Relaxed structures from a DFT study of these cases:
- 1-hexyne adsorbed on methylated amorphous SiO2 (a model of SiOCH), with 2.8 Si-CH3 and 1.4 OH per nm²
- the reaction O-H* + BuCCH → O-(BuCCH·H)* (BuCCH = 1-hexyne) on methylated amorphous SiO2 (a model of SiOCH), with 2.8 Si-CH3 and 1.4 OH per nm²
- the reaction OH* + BuCCH → C6H9* + H2O (BuCCH = 1-hexyne) on methylated amorphous SiO2 (a model of SiOCH), with 2.8 Si-CH3 and 1.4 OH per nm²
- the reaction BuCCH → C6H9* + H* (by C-H scission, opening one of the surface's Si-O bonds; BuCCH = 1-hexyne) on methylated amorphous SiO2 (a model of SiOCH), with 2.8 Si-CH3 and 1.4 OH per nm²

They can include metastable forms and reference structures, such as a clean host or a free molecule. Learned potentials proposed many of the starting structures, and made any amorphous part.

A slab (C10H30O56Si29), relaxed in r2SCAN+rVV10 with the first 34 atoms held:
125
Lattice="12.0481 0 0 -0.1842 12.0409 0 0 0 32.5" pbc="T T F"
H 6.495 8.504 6
H 1.397 2.37 6.221
H 5.891 4.253 6.189
H 11.44 11.547 6.236
O 0.269 11.59 6.618
O 0.771 2.226 6.933
O 8.161 3.645 7.092
H 10.634 4.226 7.212
Si 6.606 3.958 7.436
Si 6.571 8.685 7.449
Si 0.771 0.764 7.654
O 7.192 10.182 7.744
H 2.94 4.14 7.884
Si 9.444 3.98 8.027
O 5.941 2.668 8.148
O 7.549 7.546 8.092
O 5.076 8.57 8.086
O 2.237 0.405 8.21
O 6.488 5.182 8.481
O 9.145 0.083 8.704
O 11.695 0.874 8.784
O 9.067 5.368 8.81
O 3.884 10.753 8.875
O 9.703 2.679 8.951
Si 7.654 6.183 8.968
Si 7.948 10.878 9
Si 3.326 0.06 9.346
Si 10.2 1.178 9.301
Si 4.285 9.267 9.312
O 8.806 9.659 9.647
O 2.968 8.441 9.835
O 6.863 11.426 10.101
O 5.329 9.28 10.562
O 2.308 11.819 10.685
Si 3.011 4.295 9.33
O 3.002 5.889 9.472
O 4.473 1.164 9.662
Si 5.365 2.516 9.669
O 4.38 3.746 9.99
O 1.798 3.586 10.144
O 7.311 6.463 10.517
Si 2.847 7.024 10.58
O 6.536 2.633 10.806
O 10.323 1.085 10.904
Si 9.205 9.484 11.212
O 1.403 6.801 11.288
O 11.727 3.251 11.547
O 10.685 10.028 11.481
O 4.136 7.03 11.58
Si 1.299 3.309 11.662
O 9.023 7.971 11.72
Si 7.092 11.47 11.715
Si 10.465 2.328 11.932
O 9.041 3.156 11.874
Si 4.973 8.396 11.917
Si 7.575 2.418 12.035
Si 7.68 7.091 11.953
Si 2.008 0.29 12.134
O 7.929 0.853 12.058
O 8.18 10.357 12.095
O 1.971 1.925 12.216
O 0.318 11.83 12.346
O 6.414 7.963 12.516
O 1.683 4.577 12.627
Si 1.152 6.124 12.747
O 5.864 11.273 12.747
Si 11.437 10.6 12.791
O 3.989 9.241 12.874
O 8.011 5.966 13.037
O 2.745 11.602 13.25
O 0.266 9.348 13.303
O 10.755 1.811 13.423
O 11.695 6.118 13.356
O 7.06 2.769 13.533
H 9.214 3.89 13.734
O 1.928 7.166 13.74
O 10.388 11.238 13.873
Si 3.358 10.27 13.958
Si 1.135 8.472 14.358
Si 5.956 11.263 14.413
Si 10.288 0.686 14.489
H 4.22 2.824 14.647
O 9.167 4.272 14.621
Si 8.507 5.768 14.578
H 2.967 4.059 14.705
H 8.264 10.374 14.695
O 8.746 1.005 14.811
H 7.024 9.129 14.757
O 6.197 0.749 14.928
Si 7.361 1.877 14.905
Si 11.309 6.462 14.941
O 2.278 9.481 14.881
O 9.72 6.797 14.968
O 4.525 10.723 14.953
C 7.266 10.15 15.06
H 2.38 1.052 15.21
H 1.192 2.347 15.267
C 3.679 3.499 15.315
H 6.23 5.486 15.422
O 0.071 7.831 15.394
H 4.393 4.216 15.725
C 7.11 6.052 15.733
H 6.847 7.111 15.727
H 11.414 4.146 15.773
O 11.123 0.9 15.857
C 1.907 1.782 15.874
H 0.892 5.019 16.024
C 11.85 5.103 16.056
H 7.267 10.193 16.152
H 10.991 10.321 16.301
C 2.97 2.728 16.418
C 0.057 0.172 16.49
C 7.261 2.769 16.502
H 6.373 3.397 16.562
H 8.143 3.37 16.701
C 11.834 10.896 16.66
H 7.359 5.778 16.758
C 1.159 1.046 16.987
H 3.701 2.154 17
H 2.501 3.428 17.12
H 11.57 5.322 17.089
H 0.577 10.374 17.178
H 7.175 2.004 17.278
H 1.855 0.438 17.569
H 0.722 1.788 17.667

A slab (C10H28O55Si29), relaxed in r2SCAN+rVV10 with the first 34 atoms held:
122
Lattice="12.0481 0 0 -0.1842 12.0409 0 0 0 32.5" pbc="T T F"
H 6.495 8.504 6
H 1.397 2.37 6.221
H 5.891 4.253 6.189
H 11.44 11.547 6.236
O 0.269 11.59 6.618
O 0.771 2.226 6.933
O 8.161 3.645 7.092
H 10.634 4.226 7.212
Si 6.606 3.958 7.436
Si 6.571 8.685 7.449
Si 0.771 0.764 7.654
O 7.192 10.182 7.744
H 2.94 4.14 7.884
Si 9.444 3.98 8.027
O 5.941 2.668 8.148
O 7.549 7.546 8.092
O 5.076 8.57 8.086
O 2.237 0.405 8.21
O 6.488 5.182 8.481
O 9.145 0.083 8.704
O 11.695 0.874 8.784
O 9.067 5.368 8.81
O 3.884 10.753 8.875
O 9.703 2.679 8.951
Si 7.654 6.183 8.968
Si 7.948 10.878 9
Si 3.326 0.06 9.346
Si 10.2 1.178 9.301
Si 4.285 9.267 9.312
O 8.806 9.659 9.647
O 2.968 8.441 9.835
O 6.863 11.426 10.101
O 5.329 9.28 10.562
O 2.308 11.819 10.685
Si 3.018 4.301 9.33
O 3.019 5.895 9.474
O 4.474 1.163 9.661
Si 5.368 2.513 9.673
O 4.384 3.744 9.992
O 1.799 3.605 10.145
O 7.304 6.461 10.516
Si 2.85 7.026 10.584
O 6.524 2.62 10.831
O 10.325 1.085 10.9
Si 9.203 9.475 11.21
O 1.408 6.797 11.293
O 11.72 3.266 11.529
O 10.688 10.009 11.463
O 4.131 7.04 11.593
Si 1.291 3.32 11.658
O 9.019 7.962 11.718
Si 7.099 11.469 11.716
O 9.036 3.163 11.85
Si 10.46 2.338 11.914
Si 4.971 8.406 11.922
Si 7.585 2.408 12.046
Si 7.674 7.088 11.952
Si 1.996 0.297 12.127
O 7.949 0.845 12.064
O 8.175 10.345 12.093
O 1.96 1.932 12.202
O 0.305 11.836 12.318
O 6.411 7.964 12.517
O 1.676 4.576 12.64
Si 1.155 6.126 12.756
Si 11.438 10.596 12.766
O 5.871 11.288 12.753
O 3.994 9.26 12.882
O 7.997 5.959 13.036
O 0.295 9.359 13.272
O 2.725 11.619 13.256
O 10.741 1.822 13.402
O 11.694 6.136 13.356
O 7.118 2.742 13.566
H 9.235 3.894 13.743
O 1.932 7.171 13.748
O 10.382 11.22 13.843
Si 3.353 10.293 13.959
H 3.974 3.719 14.123
Si 1.139 8.485 14.347
Si 5.968 11.259 14.419
Si 10.362 0.678 14.487
O 9.193 4.288 14.624
Si 8.505 5.772 14.575
H 7.019 9.102 14.704
H 8.26 10.349 14.717
O 8.827 0.981 14.883
Si 7.436 1.852 14.938
H 1.954 2.418 14.867
Si 11.296 6.494 14.935
O 2.271 9.503 14.885
O 6.264 0.732 14.964
O 9.705 6.82 14.954
C 7.253 10.11 15.05
O 4.517 10.762 14.953
H 3.44 1.531 15.156
C 3.682 3.667 15.173
H 3.119 4.576 15.403
H 6.235 5.451 15.433
O 0.056 7.868 15.377
C 2.87 2.414 15.465
H 11.487 4.17 15.736
C 7.106 6.036 15.733
H 6.823 7.09 15.72
C 11.527 0.824 15.842
H 4.593 3.684 15.775
H 0.886 5.131 16.098
C 11.842 5.147 16.062
H 7.231 10.114 16.142
C 0.494 0.88 16.503
C 7.364 2.752 16.535
H 6.51 3.421 16.612
H 8.275 3.316 16.722
H 7.368 5.777 16.759
C 2.504 2.28 16.937
H 2.358 0.119 17.003
H 11.485 5.325 17.079
C 1.731 0.985 17.249
H 7.26 1.99 17.311
H 1.904 3.139 17.253
H 3.413 2.281 17.547
H 1.516 0.922 18.32

A slab (C10H28O55Si29), relaxed in r2SCAN+rVV10 with the first 34 atoms held:
122
Lattice="12.0481 0 0 -0.1842 12.0409 0 0 0 32.5" pbc="T T F"
H 6.495 8.504 6
H 1.397 2.37 6.221
H 5.891 4.253 6.189
H 11.44 11.547 6.236
O 0.269 11.59 6.618
O 0.771 2.226 6.933
O 8.161 3.645 7.092
H 10.634 4.226 7.212
Si 6.606 3.958 7.436
Si 6.571 8.685 7.449
Si 0.771 0.764 7.654
O 7.192 10.182 7.744
H 2.94 4.14 7.884
Si 9.444 3.98 8.027
O 5.941 2.668 8.148
O 7.549 7.546 8.092
O 5.076 8.57 8.086
O 2.237 0.405 8.21
O 6.488 5.182 8.481
O 9.145 0.083 8.704
O 11.695 0.874 8.784
O 9.067 5.368 8.81
O 3.884 10.753 8.875
O 9.703 2.679 8.951
Si 7.654 6.183 8.968
Si 7.948 10.878 9
Si 3.326 0.06 9.346
Si 10.2 1.178 9.301
Si 4.285 9.267 9.312
O 8.806 9.659 9.647
O 2.968 8.441 9.835
O 6.863 11.426 10.101
O 5.329 9.28 10.562
O 2.308 11.819 10.685
Si 3.018 4.301 9.33
O 3.018 5.895 9.474
O 4.473 1.163 9.661
Si 5.368 2.513 9.674
O 4.384 3.744 9.992
O 1.8 3.604 10.145
O 7.303 6.462 10.516
Si 2.85 7.026 10.584
O 6.525 2.62 10.831
O 10.325 1.085 10.901
Si 9.203 9.475 11.21
O 1.407 6.797 11.293
O 11.72 3.267 11.529
O 10.688 10.01 11.463
O 4.131 7.039 11.592
Si 1.291 3.32 11.658
O 9.019 7.962 11.718
Si 7.098 11.468 11.716
Si 10.461 2.338 11.915
O 9.036 3.162 11.853
Si 4.971 8.405 11.922
Si 7.584 2.408 12.047
Si 7.674 7.088 11.951
Si 1.997 0.297 12.127
O 7.949 0.844 12.063
O 8.175 10.345 12.093
O 1.96 1.932 12.202
O 0.307 11.834 12.319
O 6.411 7.964 12.517
O 1.675 4.576 12.641
Si 1.154 6.126 12.755
Si 11.438 10.596 12.766
O 5.871 11.288 12.753
O 3.993 9.26 12.881
O 7.998 5.958 13.034
O 0.294 9.357 13.271
O 2.727 11.62 13.256
O 10.745 1.82 13.402
O 11.693 6.137 13.355
O 7.115 2.741 13.566
H 9.235 3.893 13.74
O 1.931 7.17 13.749
O 10.384 11.22 13.844
Si 3.353 10.292 13.959
H 3.996 3.669 14.13
Si 1.138 8.485 14.347
Si 5.968 11.257 14.42
Si 10.363 0.679 14.487
O 9.194 4.287 14.621
Si 8.504 5.77 14.573
H 7.032 9.103 14.691
H 8.262 10.359 14.725
O 8.826 0.982 14.878
Si 7.435 1.851 14.938
H 1.961 2.388 14.875
Si 11.295 6.494 14.933
O 2.27 9.503 14.885
O 6.265 0.73 14.966
O 9.703 6.819 14.953
C 7.255 10.11 15.048
O 4.518 10.758 14.953
H 3.444 1.509 15.206
C 3.683 3.645 15.175
H 3.114 4.558 15.37
H 6.237 5.432 15.426
O 0.054 7.868 15.377
C 2.869 2.398 15.486
H 11.504 4.166 15.718
C 7.1 6.03 15.726
H 6.803 7.08 15.701
C 11.521 0.827 15.847
H 4.582 3.681 15.794
H 0.884 5.144 16.113
C 11.84 5.145 16.059
H 7.225 10.103 16.14
C 0.478 0.895 16.524
C 7.368 2.751 16.536
H 6.515 3.421 16.618
H 8.28 3.313 16.721
H 7.359 5.783 16.756
C 2.482 2.301 16.955
H 2.329 0.142 17.078
H 11.464 5.306 17.072
H 1.88 3.168 17.242
C 1.701 1.016 17.289
H 7.266 1.987 17.312
H 3.383 2.315 17.578
H 1.466 0.983 18.357

A slab (C4H20O56Si29), relaxed in r2SCAN+rVV10 with the first 34 atoms held:
109
Lattice="12.0481 0 0 -0.1842 12.0409 0 0 0 32.5" pbc="T T F"
H 6.495 8.504 6
H 1.397 2.37 6.221
H 5.891 4.253 6.189
H 11.44 11.547 6.236
O 0.269 11.59 6.618
O 0.771 2.226 6.933
O 8.161 3.645 7.092
H 10.634 4.226 7.212
Si 6.606 3.958 7.436
Si 6.571 8.685 7.449
Si 0.771 0.764 7.654
O 7.192 10.182 7.744
H 2.94 4.14 7.884
Si 9.444 3.98 8.027
O 5.941 2.668 8.148
O 7.549 7.546 8.092
O 5.076 8.57 8.086
O 2.237 0.405 8.21
O 6.488 5.182 8.481
O 9.145 0.083 8.704
O 11.695 0.874 8.784
O 9.067 5.368 8.81
O 3.884 10.753 8.875
O 9.703 2.679 8.951
Si 7.654 6.183 8.968
Si 7.948 10.878 9
Si 3.326 0.06 9.346
Si 10.2 1.178 9.301
Si 4.285 9.267 9.312
O 8.806 9.659 9.647
O 2.968 8.441 9.835
O 6.863 11.426 10.101
O 5.329 9.28 10.562
O 2.308 11.819 10.685
Si 3.014 4.297 9.331
O 3.009 5.892 9.47
O 4.473 1.164 9.663
Si 5.367 2.515 9.67
O 4.382 3.744 9.99
O 1.801 3.596 10.151
O 7.307 6.465 10.516
Si 2.849 7.024 10.581
O 6.539 2.629 10.807
O 10.325 1.085 10.904
Si 9.201 9.483 11.213
O 1.407 6.794 11.292
O 10.679 10.033 11.478
O 11.729 3.254 11.55
O 4.136 7.032 11.582
Si 1.301 3.315 11.668
O 9.019 7.97 11.72
Si 7.091 11.468 11.715
Si 10.469 2.326 11.934
O 9.043 3.151 11.877
Si 4.969 8.401 11.918
Si 7.577 2.414 12.037
Si 7.675 7.092 11.952
Si 2.009 0.295 12.132
O 7.931 0.848 12.062
O 8.178 10.355 12.098
O 1.972 1.929 12.216
O 0.318 11.834 12.337
O 6.409 7.966 12.517
O 1.69 4.575 12.643
O 5.861 11.266 12.743
Si 1.159 6.121 12.755
Si 11.438 10.604 12.782
O 3.973 9.248 12.866
O 8.002 5.963 13.033
O 0.279 9.352 13.28
O 2.736 11.618 13.263
O 10.764 1.802 13.421
O 11.7 6.124 13.359
O 7.064 2.763 13.535
H 9.212 3.891 13.739
O 1.934 7.171 13.742
O 10.42 11.235 13.896
Si 3.355 10.278 13.956
Si 1.135 8.476 14.346
Si 5.962 11.25 14.41
Si 10.304 0.692 14.507
O 9.166 4.278 14.624
Si 8.5 5.772 14.575
H 7.075 9.125 14.684
H 8.279 10.402 14.741
O 8.762 1.017 14.826
O 6.214 0.733 14.925
Si 7.366 1.871 14.907
Si 11.3 6.48 14.939
O 2.259 9.504 14.88
O 4.53 10.71 14.949
O 9.709 6.808 14.953
C 7.272 10.134 15.049
H 6.231 5.459 15.436
O 0.058 7.856 15.38
C 7.098 6.055 15.725
H 6.809 7.107 15.687
H 11.433 4.166 15.771
O 11.109 0.877 15.898
H 11.959 0.449 16.003
H 0.877 5.076 16.082
C 11.834 5.133 16.071
H 7.227 10.12 16.14
C 7.228 2.774 16.495
H 6.307 3.356 16.546
H 8.076 3.423 16.69
H 7.356 5.82 16.758
H 11.508 5.341 17.093
H 7.18 2.016 17.28

A slab (C10H30O56Si29), relaxed in r2SCAN+rVV10 with the first 34 atoms held:
125
Lattice="12.0481 0 0 -0.1842 12.0409 0 0 0 32.5" pbc="T T F"
H 6.495 8.504 6
H 1.397 2.37 6.221
H 5.891 4.253 6.189
H 11.44 11.547 6.236
O 0.269 11.59 6.618
O 0.771 2.226 6.933
O 8.161 3.645 7.092
H 10.634 4.226 7.212
Si 6.606 3.958 7.436
Si 6.571 8.685 7.449
Si 0.771 0.764 7.654
O 7.192 10.182 7.744
H 2.94 4.14 7.884
Si 9.444 3.98 8.027
O 5.941 2.668 8.148
O 7.549 7.546 8.092
O 5.076 8.57 8.086
O 2.237 0.405 8.21
O 6.488 5.182 8.481
O 9.145 0.083 8.704
O 11.695 0.874 8.784
O 9.067 5.368 8.81
O 3.884 10.753 8.875
O 9.703 2.679 8.951
Si 7.654 6.183 8.968
Si 7.948 10.878 9
Si 3.326 0.06 9.346
Si 10.2 1.178 9.301
Si 4.285 9.267 9.312
O 8.806 9.659 9.647
O 2.968 8.441 9.835
O 6.863 11.426 10.101
O 5.329 9.28 10.562
O 2.308 11.819 10.685
Si 2.938 4.292 9.349
O 2.955 5.888 9.498
Si 5.33 2.532 9.644
O 4.471 1.16 9.66
O 4.307 3.723 9.989
O 1.719 3.608 10.203
O 7.377 6.462 10.536
Si 2.864 7.028 10.614
O 6.543 2.709 10.7
O 10.291 1.057 10.902
Si 9.326 9.541 11.182
O 10.896 9.879 11.306
O 1.478 6.743 11.417
O 4.183 7.041 11.574
Si 1.28 3.258 11.733
O 9.051 8.06 11.739
Si 7.192 11.547 11.699
O 11.712 3.121 11.776
O 9.027 3.201 11.791
Si 5.026 8.405 11.913
Si 10.354 2.261 11.98
Si 7.527 2.573 11.97
Si 7.746 7.132 11.957
O 8.443 10.592 12.034
O 7.802 0.993 12.131
Si 2.056 0.259 12.16
O 2.001 1.889 12.245
O 0.383 11.748 12.438
O 6.474 8.011 12.495
Si 11.735 10.299 12.625
O 1.691 4.49 12.737
O 5.995 11.197 12.728
O 0.861 9.184 12.848
Si 1.256 6.059 12.879
O 4.067 9.247 12.892
O 8.085 6.071 13.112
O 6.887 3.137 13.34
O 2.882 11.653 13.257
O 10.368 1.571 13.44
O 11.815 6.109 13.55
O 2.123 7.036 13.874
O 10.711 10.312 13.865
Si 3.53 10.333 13.958
Si 1.418 8.484 14.209
Si 6.073 11.488 14.36
H 10.807 10.944 14.591
O 6.085 1.022 14.654
Si 8.368 6.297 14.713
H 8.476 11.317 14.717
Si 6.892 2.423 14.818
O 9.756 7.162 14.858
O 2.443 9.535 14.876
H 7.738 9.75 14.864
O 4.724 10.778 14.938
Si 9.997 1.833 14.985
Si 11.325 6.805 14.983
H 11.568 3.45 15.09
H 6.642 8.048 15.069
C 7.598 10.802 15.106
O 8.425 2.007 15.243
O 0.168 8.171 15.184
O 10.686 3.261 15.42
H 9.406 4.392 15.394
O 8.56 4.869 15.443
H 6.075 6.44 15.471
C 6.936 7.11 15.534
H 5.005 3.652 15.714
C 10.744 0.527 15.972
C 5.993 3.382 16.096
H 7.587 10.918 16.192
H 1.869 11.684 16.214
H 6.521 4.278 16.405
H 0.637 5.318 16.411
C 11.719 5.825 16.501
H 7.146 7.293 16.59
C 11.278 11.834 16.621
H 3.548 1.572 16.708
H 10.973 5.097 16.802
H 0.148 9.993 16.904
H 5.841 2.744 16.969
H 11.825 6.554 17.308
C 0.169 10.999 17.338
C 1.592 11.579 17.266
H 1.179 1.577 17.567
H 2.284 10.847 17.693
C 3.321 1.459 17.77
C 1.926 0.881 17.963
H 4.082 0.8 18.196
H 3.422 2.438 18.242
H -0.151 10.906 18.382
H 1.705 0.77 19.031

A slab (C10H30O56Si29), relaxed in r2SCAN+rVV10 with the first 34 atoms held:
125
Lattice="12.0481 0 0 -0.1842 12.0409 0 0 0 32.5" pbc="T T F"
H 6.495 8.504 6
H 1.397 2.37 6.221
H 5.891 4.253 6.189
H 11.44 11.547 6.236
O 0.269 11.59 6.618
O 0.771 2.226 6.933
O 8.161 3.645 7.092
H 10.634 4.226 7.212
Si 6.606 3.958 7.436
Si 6.571 8.685 7.449
Si 0.771 0.764 7.654
O 7.192 10.182 7.744
H 2.94 4.14 7.884
Si 9.444 3.98 8.027
O 5.941 2.668 8.148
O 7.549 7.546 8.092
O 5.076 8.57 8.086
O 2.237 0.405 8.21
O 6.488 5.182 8.481
O 9.145 0.083 8.704
O 11.695 0.874 8.784
O 9.067 5.368 8.81
O 3.884 10.753 8.875
O 9.703 2.679 8.951
Si 7.654 6.183 8.968
Si 7.948 10.878 9
Si 3.326 0.06 9.346
Si 10.2 1.178 9.301
Si 4.285 9.267 9.312
O 8.806 9.659 9.647
O 2.968 8.441 9.835
O 6.863 11.426 10.101
O 5.329 9.28 10.562
O 2.308 11.819 10.685
Si 3.015 4.297 9.329
O 3.012 5.891 9.47
O 4.473 1.164 9.663
Si 5.367 2.515 9.669
O 4.381 3.744 9.992
O 1.799 3.592 10.142
O 7.303 6.467 10.514
Si 2.85 7.023 10.58
O 6.539 2.636 10.803
O 10.321 1.083 10.904
Si 9.199 9.486 11.216
O 1.406 6.788 11.287
O 11.726 3.25 11.541
O 10.674 10.032 11.499
O 4.133 7.034 11.585
Si 1.296 3.307 11.657
O 9.015 7.971 11.72
Si 7.089 11.472 11.715
Si 10.467 2.322 11.936
O 9.044 3.153 11.88
Si 4.967 8.404 11.92
Si 7.576 2.42 12.035
Si 7.671 7.094 11.95
Si 2.005 0.286 12.132
O 7.926 0.854 12.057
O 8.172 10.357 12.099
O 1.968 1.923 12.211
O 0.316 11.828 12.339
O 6.407 7.967 12.52
O 1.686 4.565 12.636
Si 1.157 6.113 12.747
O 5.859 11.276 12.744
Si 11.433 10.606 12.804
O 3.978 9.251 12.872
O 7.996 5.961 13.028
O 0.275 9.351 13.299
O 2.739 11.611 13.258
O 10.768 1.807 13.423
O 11.701 6.114 13.357
O 7.054 2.774 13.53
H 9.225 3.896 13.737
O 1.934 7.156 13.738
O 10.423 11.248 13.917
Si 3.353 10.278 13.967
Si 1.139 8.464 14.347
Si 5.957 11.265 14.411
Si 10.306 0.708 14.527
O 9.167 4.283 14.621
Si 8.504 5.777 14.566
H 8.27 10.39 14.694
O 8.746 1.013 14.804
H 7.036 9.139 14.755
O 6.191 0.754 14.919
H 3.546 1.777 14.925
Si 7.362 1.878 14.9
H 1.908 2.402 14.859
Si 11.296 6.473 14.935
O 9.711 6.82 14.935
O 2.276 9.473 14.883
O 4.53 10.718 14.953
H 2.739 4.682 15.051
C 7.273 10.16 15.057
H 4.401 4.195 15.211
O 0.072 7.835 15.388
C 2.681 2.035 15.546
H 6.254 5.456 15.457
H 11.45 4.144 15.724
C 7.116 6.063 15.729
H 6.814 7.112 15.682
C 3.497 4.413 15.794
O 11.069 0.931 15.923
H 11.991 0.659 16.056
C 11.798 5.117 16.071
H 7.272 10.205 16.149
C 2.202 0.835 16.202
H 0.838 5.1 16.156
H 4.015 6.487 16.184
C 7.234 2.781 16.49
C 3.053 3.154 16.526
H 6.336 3.398 16.536
H 8.104 3.399 16.693
C 3.733 5.587 16.732
H 7.387 5.842 16.762
C 1.621 11.89 16.771
H 11.396 5.286 17.073
H 3.845 2.801 17.195
H 2.187 3.375 17.158
H 7.153 2.022 17.272
H 2.828 5.816 17.301
H 1.317 10.997 17.261
H 4.525 5.369 17.453

A slab (C4H20O56Si29), relaxed in r2SCAN+rVV10 with the first 34 atoms held:
109
Lattice="12.0481 0 0 -0.1842 12.0409 0 0 0 32.5" pbc="T T F"
H 6.495 8.504 6
H 1.397 2.37 6.221
H 5.891 4.253 6.189
H 11.44 11.547 6.236
O 0.269 11.59 6.618
O 0.771 2.226 6.933
O 8.161 3.645 7.092
H 10.634 4.226 7.212
Si 6.606 3.958 7.436
Si 6.571 8.685 7.449
Si 0.771 0.764 7.654
O 7.192 10.182 7.744
H 2.94 4.14 7.884
Si 9.444 3.98 8.027
O 5.941 2.668 8.148
O 7.549 7.546 8.092
O 5.076 8.57 8.086
O 2.237 0.405 8.21
O 6.488 5.182 8.481
O 9.145 0.083 8.704
O 11.695 0.874 8.784
O 9.067 5.368 8.81
O 3.884 10.753 8.875
O 9.703 2.679 8.951
Si 7.654 6.183 8.968
Si 7.948 10.878 9
Si 3.326 0.06 9.346
Si 10.2 1.178 9.301
Si 4.285 9.267 9.312
O 8.806 9.659 9.647
O 2.968 8.441 9.835
O 6.863 11.426 10.101
O 5.329 9.28 10.562
O 2.308 11.819 10.685
Si 3.014 4.297 9.331
O 3.009 5.892 9.471
O 4.473 1.164 9.663
Si 5.367 2.515 9.67
O 4.383 3.745 9.99
O 1.801 3.595 10.151
O 7.306 6.466 10.515
Si 2.849 7.024 10.582
O 6.538 2.63 10.808
O 10.325 1.084 10.903
Si 9.202 9.481 11.212
O 1.408 6.794 11.293
O 11.729 3.254 11.55
O 10.681 10.028 11.475
O 4.136 7.032 11.583
Si 1.3 3.314 11.668
O 9.018 7.969 11.721
Si 7.092 11.467 11.715
Si 10.468 2.325 11.933
O 9.044 3.152 11.875
Si 4.968 8.402 11.919
Si 7.578 2.414 12.038
Si 7.673 7.092 11.952
Si 2.008 0.294 12.132
O 7.93 0.848 12.063
O 8.181 10.356 12.097
O 1.969 1.928 12.217
O 0.317 11.832 12.334
O 6.409 7.968 12.518
O 1.689 4.574 12.643
O 5.863 11.262 12.744
Si 1.159 6.121 12.756
Si 11.438 10.601 12.779
O 3.972 9.249 12.866
O 7.998 5.962 13.033
O 0.28 9.351 13.279
O 2.734 11.618 13.265
O 10.762 1.801 13.42
O 11.7 6.125 13.359
O 7.069 2.763 13.537
H 9.219 3.893 13.742
O 1.934 7.169 13.745
O 10.419 11.233 13.891
Si 3.353 10.279 13.957
Si 1.135 8.476 14.347
Si 5.962 11.25 14.41
Si 10.305 0.688 14.505
O 9.168 4.28 14.625
Si 8.499 5.773 14.574
H 7.041 9.116 14.743
H 8.272 10.37 14.703
O 8.764 1.008 14.83
O 6.213 0.734 14.922
Si 7.37 1.868 14.908
Si 11.297 6.481 14.938
O 9.707 6.812 14.948
O 2.258 9.504 14.881
O 4.529 10.713 14.949
C 7.271 10.136 15.055
H 6.232 5.457 15.441
O 0.056 7.856 15.38
H 11.468 4.159 15.731
C 7.1 6.052 15.728
H 6.811 7.105 15.693
O 11.114 0.872 15.894
H 11.988 0.488 15.976
H 0.867 5.108 16.132
C 11.824 5.131 16.069
H 7.264 10.171 16.147
C 7.237 2.771 16.496
H 6.332 3.375 16.543
H 8.1 3.398 16.698
H 7.361 5.816 16.76
H 11.443 5.305 17.077
H 7.167 2.012 17.28
